Relaxed structures from a DFT study of these cases:
- TiCl4 adsorbed on a full inhibitor layer of butanethiol (bound by BuSH → C4H9S* + ½ H2; 5.6 per nm²) on bare TiN(100)
- the reaction TiCl4 → TiCl3* + Cl* at a full inhibitor layer of butanethiol (bound by BuSH → C4H9S* + ½ H2; 5.6 per nm²) on bare TiN(100)
- the reaction [C4H9S]* + TiCl4 → Cl* + [C4H9S]TiCl3* at a full inhibitor layer of butanethiol (bound by BuSH → C4H9S* + ½ H2; 5.6 per nm²) on bare TiN(100)
- TiCl4 adsorbed on a full inhibitor layer of butanethiol (bound by BuSH → C4H9S* + ½ H2; 5.6 per nm²), less one molecule per cell, on bare TiN(100)
- the reaction [C4H9S]* + TiCl4 → Cl* + [C4H9S]TiCl3 at a full inhibitor layer of butanethiol (bound by BuSH → C4H9S* + ½ H2; 5.6 per nm²), less one molecule per cell, on bare TiN(100)

They can include metastable forms and reference structures, such as a clean host or a free molecule. Learned potentials proposed many of the starting structures, and made any amorphous part.

A slab (C40Cl4H90N80S10Ti81), relaxed in r2SCAN+rVV10 with the first 80 atoms held:
305
Lattice="13.3585 0 0 0 13.3585 0 0 0 32.5" pbc="T T F"
N 0 0 6
N 6.679 0 6
Ti 4.676 0.668 6
Ti 11.355 0.668 6
N 2.672 1.336 6
N 9.351 1.336 6
Ti 0.668 2.004 6
Ti 7.347 2.004 6
N 5.343 2.672 6
N 12.023 2.672 6
Ti 3.34 3.34 6
Ti 10.019 3.34 6
N 1.336 4.008 6
N 8.015 4.008 6
Ti 6.011 4.676 6
Ti 12.691 4.676 6
N 4.008 5.343 6
N 10.687 5.343 6
Ti 2.004 6.011 6
Ti 8.683 6.011 6
N 0 6.679 6
N 6.679 6.679 6
Ti 4.676 7.347 6
Ti 11.355 7.347 6
N 2.672 8.015 6
N 9.351 8.015 6
Ti 0.668 8.683 6
Ti 7.347 8.683 6
N 5.343 9.351 6
N 12.023 9.351 6
Ti 3.34 10.019 6
Ti 10.019 10.019 6
N 1.336 10.687 6
N 8.015 10.687 6
Ti 6.011 11.355 6
Ti 12.691 11.355 6
N 4.008 12.023 6
N 10.687 12.023 6
Ti 2.004 12.691 6
Ti 8.683 12.691 6
Ti 0 0 8.112
Ti 6.679 0 8.112
N 4.676 0.668 8.112
N 11.355 0.668 8.112
Ti 2.672 1.336 8.112
Ti 9.351 1.336 8.112
N 0.668 2.004 8.112
N 7.347 2.004 8.112
Ti 5.343 2.672 8.112
Ti 12.023 2.672 8.112
N 3.34 3.34 8.112
N 10.019 3.34 8.112
Ti 1.336 4.008 8.112
Ti 8.015 4.008 8.112
N 6.011 4.676 8.112
N 12.691 4.676 8.112
Ti 4.008 5.343 8.112
Ti 10.687 5.343 8.112
N 2.004 6.011 8.112
N 8.683 6.011 8.112
Ti 0 6.679 8.112
Ti 6.679 6.679 8.112
N 4.676 7.347 8.112
N 11.355 7.347 8.112
Ti 2.672 8.015 8.112
Ti 9.351 8.015 8.112
N 0.668 8.683 8.112
N 7.347 8.683 8.112
Ti 5.343 9.351 8.112
Ti 12.023 9.351 8.112
N 3.34 10.019 8.112
N 10.019 10.019 8.112
Ti 1.336 10.687 8.112
Ti 8.015 10.687 8.112
N 6.011 11.355 8.112
N 12.691 11.355 8.112
Ti 4.008 12.023 8.112
Ti 10.687 12.023 8.112
N 2.004 12.691 8.112
N 8.683 12.691 8.112
Ti 4.661 0.661 10.236
Ti 11.367 0.673 10.223
Ti 0.654 1.996 10.236
Ti 7.359 2.009 10.223
Ti 3.351 3.345 10.224
Ti 10.005 3.332 10.236
Ti 5.997 4.668 10.236
Ti 12.702 4.681 10.223
Ti 1.99 6.004 10.236
Ti 8.695 6.017 10.223
Ti 11.341 7.34 10.236
Ti 4.687 7.353 10.223
Ti 0.68 8.689 10.223
Ti 7.333 8.676 10.235
Ti 3.325 10.012 10.236
Ti 10.031 10.025 10.223
Ti 12.677 11.347 10.236
Ti 6.023 11.361 10.222
Ti 2.015 12.696 10.223
Ti 8.67 12.683 10.236
N 6.673 0.009 10.266
N 2.665 1.345 10.267
N 9.355 1.325 10.27
N 5.347 2.661 10.269
N 12.016 2.68 10.266
N 1.34 3.997 10.269
N 8.009 4.016 10.266
N 10.691 5.332 10.269
N 4.001 5.352 10.267
N 6.683 6.668 10.269
N 13.352 6.688 10.266
N 2.676 8.004 10.269
N 9.344 8.024 10.266
N 12.027 9.34 10.269
N 5.337 9.36 10.266
N 1.329 10.696 10.267
N 8.019 10.676 10.269
N 4.011 12.012 10.269
N 10.681 12.031 10.267
N 0.004 13.348 10.27
N 4.606 0.635 12.294
N 11.414 0.698 12.256
N 0.598 1.971 12.294
N 7.407 2.034 12.255
N 9.949 3.306 12.293
N 3.399 3.369 12.258
N 5.942 4.643 12.293
N 12.75 4.706 12.256
N 1.934 5.978 12.293
N 8.742 6.041 12.255
N 11.285 7.314 12.292
N 4.735 7.377 12.255
N 7.276 8.65 12.29
N 0.729 8.714 12.255
N 3.27 9.986 12.292
N 10.079 10.049 12.257
N 12.622 11.322 12.294
N 6.072 11.386 12.254
N 2.063 12.721 12.257
N 8.614 12.658 12.294
Ti 6.672 0.022 12.376
Ti 9.365 1.312 12.373
Ti 2.663 1.358 12.378
Ti 5.358 2.649 12.373
Ti 12.015 2.693 12.376
Ti 1.35 3.985 12.374
Ti 8.007 4.029 12.376
Ti 10.701 5.321 12.372
Ti 3.999 5.365 12.376
Ti 6.693 6.656 12.372
Ti 13.351 6.7 12.375
Ti 2.686 7.993 12.372
Ti 9.342 8.037 12.375
Ti 12.037 9.328 12.372
Ti 5.335 9.373 12.374
Ti 1.328 10.709 12.377
Ti 8.029 10.665 12.372
Ti 4.021 12.001 12.372
Ti 10.679 12.044 12.377
Ti 0.014 13.336 12.374
S 10.283 0.074 14.511
S 6.273 1.416 14.509
S 2.255 2.752 14.514
S 11.609 4.083 14.508
S 7.602 5.425 14.508
S 3.596 6.761 14.507
S 12.946 8.088 14.503
S 8.92 9.433 14.505
S 4.93 10.773 14.501
S 0.926 12.102 14.514
H 10.768 7.252 15.125
H 6.731 8.623 15.135
H 4.096 0.6 15.166
H 0.076 1.937 15.17
H 9.431 3.262 15.158
H 5.424 4.608 15.162
H 1.418 5.945 15.164
H 2.754 9.957 15.167
H 12.112 11.282 15.181
H 8.109 12.611 15.173
C 5.051 0.75 15.681
C 1.031 2.087 15.686
C 10.385 3.413 15.676
C 6.379 4.757 15.678
C 2.373 6.097 15.68
C 11.712 7.415 15.657
C 7.681 8.77 15.661
C 3.713 10.105 15.677
C 13.071 11.424 15.69
C 9.066 12.76 15.685
H 1.392 1.102 15.99
H 10.748 2.428 15.978
H 6.74 3.771 15.98
H 2.735 5.114 15.986
H 12.077 6.436 15.973
H 8.036 7.784 15.967
H 4.076 9.12 15.977
H 0.076 10.435 15.978
H 9.43 11.774 15.983
H 5.413 13.123 15.984
H 9.788 5.281 16.547
H 1.784 7.972 16.542
H 11.107 9.293 16.497
H 7.064 10.633 16.531
H 8.483 1.27 16.566
H 4.466 2.622 16.552
H 0.445 3.96 16.554
H 5.788 6.626 16.552
H 3.131 11.977 16.551
H 12.482 13.281 16.596
C 11.515 8.34 16.847
C 8.905 0.314 16.892
C 4.888 1.668 16.883
C 0.866 3.007 16.887
C 10.216 4.329 16.878
C 6.215 5.673 16.881
C 2.208 7.021 16.877
C 7.51 9.689 16.861
C 3.56 11.024 16.878
C 12.917 12.325 16.907
H 9.895 0.531 17.31
H 5.877 1.887 17.302
H 1.855 3.227 17.305
H 11.204 4.555 17.297
H 7.204 5.896 17.297
H 3.197 7.244 17.294
H 12.491 8.558 17.297
H 8.498 9.932 17.265
H 4.553 11.248 17.285
H 0.551 12.548 17.316
H 9.634 7.489 17.447
H 8.352 3.491 17.548
H 3.02 0.838 17.551
H 12.356 2.179 17.558
H 4.351 4.836 17.555
H 0.345 6.184 17.551
H 5.666 8.83 17.564
H 1.701 10.196 17.576
H 11.065 11.468 17.585
H 7.037 12.839 17.558
C 10.598 7.739 17.904
C 4.01 1.056 17.968
C 13.346 2.399 17.975
C 9.342 3.713 17.964
C 5.342 5.059 17.969
C 1.332 6.415 17.968
C 6.66 9.065 17.962
C 2.697 10.415 17.977
C 12.058 11.69 17.995
C 8.027 13.057 17.976
H 4.43 0.09 18.266
H 0.407 1.434 18.279
H 9.766 2.748 18.262
H 5.767 4.094 18.267
H 1.759 5.455 18.279
H 11.021 6.791 18.255
H 7.101 8.106 18.253
H 3.121 9.449 18.272
H 12.49 10.724 18.277
H 8.448 12.09 18.272
H 9.955 9.619 18.791
H 3.434 2.914 18.94
H 12.774 4.266 18.937
H 8.763 5.57 18.938
H 4.76 6.915 18.94
H 0.733 8.28 18.913
H 6.087 10.919 18.943
H 2.14 12.277 18.95
H 11.479 0.171 19
H 7.451 1.554 18.951
C 10.381 8.66 19.094
C 7.884 0.583 19.206
C 3.866 1.944 19.197
C 13.202 3.295 19.199
C 9.198 4.6 19.194
C 5.198 5.947 19.197
C 1.178 7.319 19.183
C 6.526 9.95 19.194
C 2.575 11.307 19.205
C 11.918 12.557 19.239
H 2.148 7.529 19.644
H 11.329 8.873 19.594
H 7.502 10.14 19.649
H 8.856 0.769 19.671
H 4.838 2.131 19.662
H 0.815 3.481 19.665
H 10.17 4.791 19.656
H 6.171 6.14 19.658
H 3.555 11.495 19.651
H 12.892 12.738 19.701
H 9.707 8.21 19.827
H 3.222 1.48 19.947
H 8.558 4.135 19.946
H 0.541 6.862 19.942
H 7.241 0.117 19.956
H 12.555 2.837 19.951
H 4.559 5.482 19.95
H 5.893 9.482 19.951
H 1.944 10.847 19.966
H 11.285 12.074 19.987
Cl 13.181 9.787 21.651
Cl 11.611 6.561 21.804
Cl 9.749 9.534 22.619
Ti 11.706 8.558 22.711
Cl 12.315 8.356 24.795

A slab (C40Cl4H90N80S10Ti81), relaxed in r2SCAN+rVV10 with the first 80 atoms held:
305
Lattice="13.3585 0 0 0 13.3585 0 0 0 32.5" pbc="T T F"
N 0 0 6
N 6.679 0 6
Ti 4.676 0.668 6
Ti 11.355 0.668 6
N 2.672 1.336 6
N 9.351 1.336 6
Ti 0.668 2.004 6
Ti 7.347 2.004 6
N 5.343 2.672 6
N 12.023 2.672 6
Ti 3.34 3.34 6
Ti 10.019 3.34 6
N 1.336 4.008 6
N 8.015 4.008 6
Ti 6.011 4.676 6
Ti 12.691 4.676 6
N 4.008 5.343 6
N 10.687 5.343 6
Ti 2.004 6.011 6
Ti 8.683 6.011 6
N 0 6.679 6
N 6.679 6.679 6
Ti 4.676 7.347 6
Ti 11.355 7.347 6
N 2.672 8.015 6
N 9.351 8.015 6
Ti 0.668 8.683 6
Ti 7.347 8.683 6
N 5.343 9.351 6
N 12.023 9.351 6
Ti 3.34 10.019 6
Ti 10.019 10.019 6
N 1.336 10.687 6
N 8.015 10.687 6
Ti 6.011 11.355 6
Ti 12.691 11.355 6
N 4.008 12.023 6
N 10.687 12.023 6
Ti 2.004 12.691 6
Ti 8.683 12.691 6
Ti 0 0 8.112
Ti 6.679 0 8.112
N 4.676 0.668 8.112
N 11.355 0.668 8.112
Ti 2.672 1.336 8.112
Ti 9.351 1.336 8.112
N 0.668 2.004 8.112
N 7.347 2.004 8.112
Ti 5.343 2.672 8.112
Ti 12.023 2.672 8.112
N 3.34 3.34 8.112
N 10.019 3.34 8.112
Ti 1.336 4.008 8.112
Ti 8.015 4.008 8.112
N 6.011 4.676 8.112
N 12.691 4.676 8.112
Ti 4.008 5.343 8.112
Ti 10.687 5.343 8.112
N 2.004 6.011 8.112
N 8.683 6.011 8.112
Ti 0 6.679 8.112
Ti 6.679 6.679 8.112
N 4.676 7.347 8.112
N 11.355 7.347 8.112
Ti 2.672 8.015 8.112
Ti 9.351 8.015 8.112
N 0.668 8.683 8.112
N 7.347 8.683 8.112
Ti 5.343 9.351 8.112
Ti 12.023 9.351 8.112
N 3.34 10.019 8.112
N 10.019 10.019 8.112
Ti 1.336 10.687 8.112
Ti 8.015 10.687 8.112
N 6.011 11.355 8.112
N 12.691 11.355 8.112
Ti 4.008 12.023 8.112
Ti 10.687 12.023 8.112
N 2.004 12.691 8.112
N 8.683 12.691 8.112
Ti 4.662 0.661 10.232
Ti 11.366 0.674 10.22
Ti 0.654 1.997 10.232
Ti 7.358 2.009 10.22
Ti 3.351 3.345 10.22
Ti 10.005 3.333 10.232
Ti 5.997 4.668 10.232
Ti 12.702 4.681 10.22
Ti 1.99 6.004 10.232
Ti 8.694 6.016 10.22
Ti 11.341 7.34 10.231
Ti 4.686 7.353 10.22
Ti 0.679 8.688 10.22
Ti 7.333 8.676 10.231
Ti 3.325 10.012 10.231
Ti 10.03 10.024 10.22
Ti 12.676 11.348 10.231
Ti 6.022 11.36 10.22
Ti 2.015 12.696 10.219
Ti 8.669 12.684 10.232
N 6.673 0.008 10.265
N 2.665 1.344 10.265
N 9.354 1.326 10.267
N 5.347 2.662 10.267
N 12.016 2.68 10.265
N 1.339 3.998 10.267
N 8.009 4.016 10.265
N 10.69 5.333 10.267
N 4.001 5.351 10.265
N 6.683 6.669 10.267
N 13.352 6.687 10.265
N 2.675 8.005 10.267
N 9.345 8.023 10.264
N 12.026 9.341 10.267
N 5.337 9.359 10.265
N 1.329 10.695 10.264
N 8.019 10.677 10.267
N 4.011 12.013 10.267
N 10.68 12.031 10.265
N 0.003 13.349 10.267
N 4.606 0.636 12.289
N 11.412 0.698 12.256
N 0.598 1.972 12.289
N 7.405 2.033 12.256
N 9.949 3.307 12.289
N 3.398 3.369 12.255
N 5.941 4.643 12.288
N 12.748 4.705 12.257
N 1.934 5.979 12.289
N 8.741 6.041 12.256
N 11.285 7.315 12.288
N 4.733 7.377 12.256
N 0.725 8.713 12.256
N 7.276 8.651 12.287
N 3.268 9.986 12.285
N 10.078 10.049 12.254
N 12.62 11.322 12.287
N 6.07 11.384 12.257
N 2.062 12.721 12.255
N 8.613 12.658 12.288
Ti 6.669 0.021 12.375
Ti 9.363 1.312 12.373
Ti 2.661 1.358 12.375
Ti 5.356 2.648 12.373
Ti 12.012 2.694 12.376
Ti 1.349 3.984 12.373
Ti 8.004 4.03 12.375
Ti 10.7 5.319 12.373
Ti 3.997 5.366 12.375
Ti 6.692 6.655 12.372
Ti 13.347 6.702 12.375
Ti 2.684 7.991 12.372
Ti 9.341 8.036 12.373
Ti 12.035 9.327 12.372
Ti 5.332 9.373 12.374
Ti 1.325 10.709 12.373
Ti 8.028 10.663 12.371
Ti 4.02 12 12.372
Ti 10.676 12.045 12.375
Ti 0.012 13.336 12.372
S 10.272 0.082 14.51
S 6.269 1.416 14.51
S 2.261 2.754 14.509
S 11.604 4.088 14.512
S 7.598 5.423 14.508
S 3.591 6.763 14.508
S 12.94 8.098 14.509
S 8.933 9.428 14.501
S 4.909 10.772 14.505
S 0.916 12.109 14.503
H 10.758 7.289 15.149
H 6.748 8.611 15.114
H 2.714 9.98 15.128
H 4.09 0.609 15.164
H 0.079 1.949 15.157
H 9.421 3.281 15.156
H 5.416 4.616 15.153
H 1.408 5.957 15.154
H 12.092 11.306 15.153
H 8.092 12.634 15.163
C 7.692 8.762 15.65
C 5.046 0.748 15.68
C 1.034 2.089 15.676
C 10.374 3.423 15.678
C 6.37 4.758 15.674
C 2.362 6.098 15.674
C 11.709 7.435 15.674
C 3.665 10.113 15.657
C 13.049 11.443 15.671
C 9.049 12.769 15.679
H 1.386 1.099 15.972
H 10.727 2.433 15.976
H 6.723 3.769 15.972
H 2.715 5.107 15.971
H 12.063 6.446 15.975
H 8.045 7.776 15.96
H 4.008 9.12 15.955
H 0.042 10.452 15.965
H 9.402 11.776 15.966
H 5.4 13.115 15.973
H 11.13 9.31 16.543
H 7.108 10.643 16.496
H 3.078 11.981 16.539
H 8.472 1.27 16.583
H 4.479 2.617 16.569
H 0.466 3.963 16.556
H 9.797 5.295 16.555
H 5.791 6.629 16.55
H 1.787 7.969 16.554
H 12.484 13.316 16.552
C 7.504 9.683 16.842
C 8.894 0.31 16.896
C 4.89 1.655 16.89
C 0.874 3.001 16.883
C 10.209 4.335 16.883
C 6.207 5.672 16.879
C 2.2 7.009 16.881
C 11.538 8.35 16.876
C 3.502 11.025 16.863
C 12.896 12.355 16.877
H 9.886 0.523 17.313
H 5.881 1.861 17.313
H 1.863 3.206 17.309
H 11.197 4.546 17.31
H 7.196 5.887 17.301
H 3.189 7.22 17.305
H 12.523 8.56 17.309
H 8.481 9.889 17.294
H 4.492 11.245 17.277
H 0.529 12.563 17.295
H 5.607 8.866 17.443
H 12.348 2.197 17.536
H 8.327 3.525 17.541
H 4.328 4.864 17.547
H 0.32 6.199 17.542
H 9.653 7.533 17.513
H 1.634 10.206 17.549
H 3.01 0.845 17.551
H 11.016 11.555 17.553
H 7.026 12.838 17.563
C 10.638 7.746 17.947
C 6.579 9.091 17.898
C 4.005 1.043 17.969
C 13.34 2.393 17.958
C 9.319 3.728 17.962
C 5.323 5.064 17.962
C 1.314 6.401 17.96
C 2.633 10.409 17.953
C 12.014 11.752 17.963
C 8.022 13.041 17.977
H 0.382 1.416 18.247
H 1.719 5.425 18.25
H 6.982 8.13 18.235
H 3.046 9.434 18.233
H 4.409 0.067 18.255
H 9.723 2.753 18.256
H 5.729 4.088 18.25
H 11.044 6.776 18.252
H 12.415 10.775 18.253
H 8.435 12.065 18.253
H 5.991 10.98 18.808
H 11.489 0.26 18.948
H 12.8 4.253 18.949
H 8.775 5.593 18.944
H 0.764 8.259 18.949
H 10.067 9.614 18.905
H 7.469 1.523 18.996
H 3.463 2.9 18.964
H 4.791 6.927 18.952
H 2.105 12.265 18.958
C 6.39 10.004 19.097
C 7.895 0.543 19.226
C 3.878 1.919 19.208
C 13.21 3.27 19.195
C 9.186 4.612 19.195
C 5.202 5.945 19.197
C 1.185 7.281 19.196
C 10.479 8.637 19.17
C 2.521 11.282 19.195
C 11.9 12.637 19.196
H 7.345 10.186 19.599
H 8.872 0.71 19.688
H 4.854 2.084 19.673
H 0.825 3.432 19.666
H 10.158 4.778 19.666
H 6.178 6.109 19.661
H 2.16 7.452 19.659
H 11.441 8.814 19.659
H 3.5 11.443 19.653
H 12.879 12.799 19.654
H 5.707 9.567 19.828
H 12.554 2.812 19.939
H 8.531 4.157 19.941
H 4.553 5.49 19.949
H 0.538 6.821 19.946
H 9.811 8.188 19.908
H 1.877 10.821 19.948
H 11.252 12.186 19.95
H 7.256 0.065 19.973
H 3.23 1.458 19.956
Cl 9.267 11.046 21.716
Cl 7.394 8.005 21.981
Cl 5.777 11.193 22.46
Ti 7.618 10.044 22.759
Cl 8.071 9.948 24.889

A slab (C40Cl4H90N80S10Ti81), relaxed in r2SCAN+rVV10 with the first 80 atoms held:
305
Lattice="13.3585 0 0 0 13.3585 0 0 0 32.5" pbc="T T F"
N 0 0 6
N 6.679 0 6
Ti 4.676 0.668 6
Ti 11.355 0.668 6
N 2.672 1.336 6
N 9.351 1.336 6
Ti 0.668 2.004 6
Ti 7.347 2.004 6
N 5.343 2.672 6
N 12.023 2.672 6
Ti 3.34 3.34 6
Ti 10.019 3.34 6
N 1.336 4.008 6
N 8.015 4.008 6
Ti 6.011 4.676 6
Ti 12.691 4.676 6
N 4.008 5.343 6
N 10.687 5.343 6
Ti 2.004 6.011 6
Ti 8.683 6.011 6
N 0 6.679 6
N 6.679 6.679 6
Ti 4.676 7.347 6
Ti 11.355 7.347 6
N 2.672 8.015 6
N 9.351 8.015 6
Ti 0.668 8.683 6
Ti 7.347 8.683 6
N 5.343 9.351 6
N 12.023 9.351 6
Ti 3.34 10.019 6
Ti 10.019 10.019 6
N 1.336 10.687 6
N 8.015 10.687 6
Ti 6.011 11.355 6
Ti 12.691 11.355 6
N 4.008 12.023 6
N 10.687 12.023 6
Ti 2.004 12.691 6
Ti 8.683 12.691 6
Ti 0 0 8.112
Ti 6.679 0 8.112
N 4.676 0.668 8.112
N 11.355 0.668 8.112
Ti 2.672 1.336 8.112
Ti 9.351 1.336 8.112
N 0.668 2.004 8.112
N 7.347 2.004 8.112
Ti 5.343 2.672 8.112
Ti 12.023 2.672 8.112
N 3.34 3.34 8.112
N 10.019 3.34 8.112
Ti 1.336 4.008 8.112
Ti 8.015 4.008 8.112
N 6.011 4.676 8.112
N 12.691 4.676 8.112
Ti 4.008 5.343 8.112
Ti 10.687 5.343 8.112
N 2.004 6.011 8.112
N 8.683 6.011 8.112
Ti 0 6.679 8.112
Ti 6.679 6.679 8.112
N 4.676 7.347 8.112
N 11.355 7.347 8.112
Ti 2.672 8.015 8.112
Ti 9.351 8.015 8.112
N 0.668 8.683 8.112
N 7.347 8.683 8.112
Ti 5.343 9.351 8.112
Ti 12.023 9.351 8.112
N 3.34 10.019 8.112
N 10.019 10.019 8.112
Ti 1.336 10.687 8.112
Ti 8.015 10.687 8.112
N 6.011 11.355 8.112
N 12.691 11.355 8.112
Ti 4.008 12.023 8.112
Ti 10.687 12.023 8.112
N 2.004 12.691 8.112
N 8.683 12.691 8.112
N 6.688 0.004 10.249
Ti 4.677 0.646 10.224
Ti 11.379 0.669 10.235
Ti 0.687 1.998 10.247
Ti 7.378 1.997 10.225
Ti 3.331 3.342 10.222
Ti 10.029 3.338 10.25
N 1.333 4.011 10.249
Ti 6.026 4.672 10.219
Ti 2.006 6.018 10.213
Ti 8.68 5.988 10.239
Ti 11.33 7.346 10.212
Ti 4.644 7.352 10.208
N 2.655 8.022 10.25
Ti 0.657 8.705 10.204
Ti 7.318 8.667 10.236
N 12.013 9.351 10.245
Ti 3.319 10.02 10.227
Ti 10.036 10.029 10.217
Ti 6.027 11.376 10.22
Ti 12.677 11.354 10.217
Ti 2.019 12.706 10.221
Ti 8.675 12.678 10.228
N 2.684 1.34 10.258
N 9.368 1.327 10.282
N 5.353 2.659 10.253
N 12.035 2.673 10.272
N 8.025 3.996 10.256
N 4.012 5.341 10.257
N 10.69 5.336 10.266
N 6.666 6.671 10.271
N 13.346 6.675 10.271
N 9.328 8.017 10.263
N 5.327 9.363 10.259
N 1.326 10.703 10.27
N 8.016 10.67 10.267
N 4.014 12.011 10.28
N 10.684 12.029 10.253
N 0.014 13.355 10.288
Ti 12.694 4.666 10.419
N 6.017 4.617 12.229
N 2.019 6.022 12.229
N 11.296 7.346 12.233
N 4.635 7.401 12.236
N 0.653 8.724 12.239
N 6.081 11.388 12.234
N 2.072 12.714 12.232
N 4.705 0.646 12.274
N 11.402 0.659 12.257
Ti 9.367 1.283 12.338
N 7.385 2.006 12.295
Ti 5.352 2.664 12.26
N 3.395 3.36 12.27
Ti 1.401 4.008 12.344
N 8.654 6.033 12.331
Ti 13.345 6.762 12.312
N 7.228 8.639 12.258
N 3.252 10.005 12.276
N 10.064 10.049 12.26
N 12.63 11.336 12.266
N 8.653 12.65 12.278
N 0.718 1.978 12.374
Ti 12.023 2.662 12.414
N 10.027 3.317 12.352
Ti 4.037 5.358 12.412
Ti 10.664 5.365 12.374
Ti 6.639 6.635 12.356
Ti 9.315 8.018 12.357
Ti 5.31 9.361 12.362
Ti 1.312 10.702 12.404
Ti 8.019 10.657 12.354
Ti 4.038 12.006 12.397
Ti 10.692 12.035 12.427
Ti 0.042 13.329 12.388
Ti 6.696 0.009 12.506
Ti 2.708 1.324 12.516
Ti 8.011 3.972 12.498
N 12.718 4.706 12.515
Ti 2.63 8.023 12.452
Ti 11.993 9.361 12.453
S 8.832 9.274 14.442
S 4.919 6.227 14.519
S 5.041 10.745 14.479
S 1.072 12.07 14.536
Ti 12.866 4.712 14.613
S 12.56 8.634 14.647
S 10.525 13.037 14.638
Cl 1.805 4.269 14.69
Cl 2.147 7.766 14.668
S 6.903 0.804 14.754
S 3.468 1.388 14.761
S 7.907 4.599 14.763
Cl 10.774 5.725 14.806
S 12.251 2.489 14.882
H 6.625 8.471 14.992
H 2.878 10.128 15.285
C 7.603 8.431 15.48
H 8.524 12.025 15.486
H 7.895 7.377 15.551
H 12.4 11.346 15.608
C 3.881 10.083 15.705
H 1.267 1.607 15.756
H 4.13 9.028 15.834
H 10.187 1.956 15.927
H 4.616 4.256 15.918
C 0.088 11.39 15.913
C 9.536 12.141 15.878
H 5.134 13.053 15.89
H 10.659 7.983 15.977
H 0.442 10.367 16.05
H 9.953 11.138 15.97
C 2.267 1.388 16.132
C 4.838 5.312 16.097
C 11.491 8.669 16.124
C 11 2.618 16.227
H 11.074 9.674 16.199
C 6.153 13.304 16.179
H 8.275 2.744 16.262
H 6.635 3.342 16.337
H 10.64 3.643 16.267
C 7.677 3.654 16.298
H 6.687 12.369 16.357
H 2.267 0.346 16.454
H 5.829 5.389 16.541
H 2.795 5.726 16.689
H 7.26 10.131 16.733
Cl 13.165 5.1 16.893
H 3.895 7.051 16.941
C 7.54 9.079 16.853
H 3.532 11.829 16.898
C 3.809 5.963 17.019
C 3.915 10.811 17.034
H 13.249 13.22 17.005
H 9.056 0.457 17.141
H 2.302 3.315 17.105
H 5.647 1.774 17.16
H 12.821 7.377 17.19
C 0.247 12.204 17.188
C 9.545 12.839 17.227
C 2.608 2.287 17.315
H 7.673 5.56 17.292
H 5.547 8.451 17.345
H 8.537 9.069 17.308
C 6.142 0.832 17.415
H 11.881 1.117 17.437
C 12.284 8.305 17.364
H 4.944 10.909 17.393
H 1.307 12.293 17.439
C 11.648 2.177 17.526
H 3.688 2.305 17.486
C 8.032 4.544 17.486
H 10.578 13.035 17.522
H 12.596 2.703 17.647
H 9.119 4.637 17.572
H 13.041 9.065 17.561
H 7.162 1.094 17.713
H 2.065 9.925 17.685
H 6.787 7.323 17.835
C 6.548 8.39 17.781
H 7.835 11.814 18.042
C 3.079 10.072 18.074
H 11.851 11.335 18.109
H 3.491 9.066 18.204
H 0.872 1.501 18.303
C 8.873 12.014 18.319
H 4.386 13.317 18.281
H 10.611 7.394 18.354
H 9.36 11.034 18.379
C 12.88 11.594 18.386
H 9.713 2.404 18.46
C 3.985 5.556 18.478
C 5.407 0.198 18.591
C 1.893 1.783 18.571
H 3.934 4.466 18.563
C 11.385 8.138 18.584
H 6.362 3.874 18.655
H 0.006 10.652 18.656
C 10.767 2.437 18.753
C 7.432 4.058 18.802
H 10.963 4.611 18.788
H 4.986 5.846 18.819
H 10.856 9.077 18.793
H 2.376 0.86 18.912
H 5.875 12.602 18.854
H 1.925 5.968 19.007
H 7.864 3.092 19.082
C 6.547 8.983 19.182
H 6.303 10.049 19.157
H 2.609 11.786 19.319
H 12.376 0.093 19.4
H 1.336 3.708 19.379
C 2.93 6.195 19.372
H 3.034 7.283 19.383
C 3.029 10.782 19.419
H 10.896 1.62 19.468
C 11.084 3.753 19.452
H 8.456 0.322 19.643
H 4.897 2.061 19.574
H 12.669 6.742 19.62
C 12.88 12.505 19.607
C 1.84 2.795 19.705
H 7.105 5.997 19.716
H 7.53 8.882 19.65
C 8.913 12.689 19.682
C 5.363 1.102 19.815
H 12.123 3.761 19.791
C 12.172 7.697 19.81
H 5.815 8.49 19.827
H 4.03 10.887 19.845
C 7.627 5.062 19.931
H 0.541 12.743 19.918
H 2.839 3.075 20.047
H 9.941 12.814 20.029
H 8.683 5.303 20.067
H 12.946 8.427 20.061
H 2.415 10.235 20.138
H 6.367 1.312 20.192
H 10.444 3.899 20.324
H 3.005 5.841 20.403
H 8.375 12.103 20.431
H 12.375 12.033 20.452
H 4.789 0.647 20.625
H 1.296 2.396 20.564
H 11.529 7.576 20.684
H 7.243 4.678 20.879
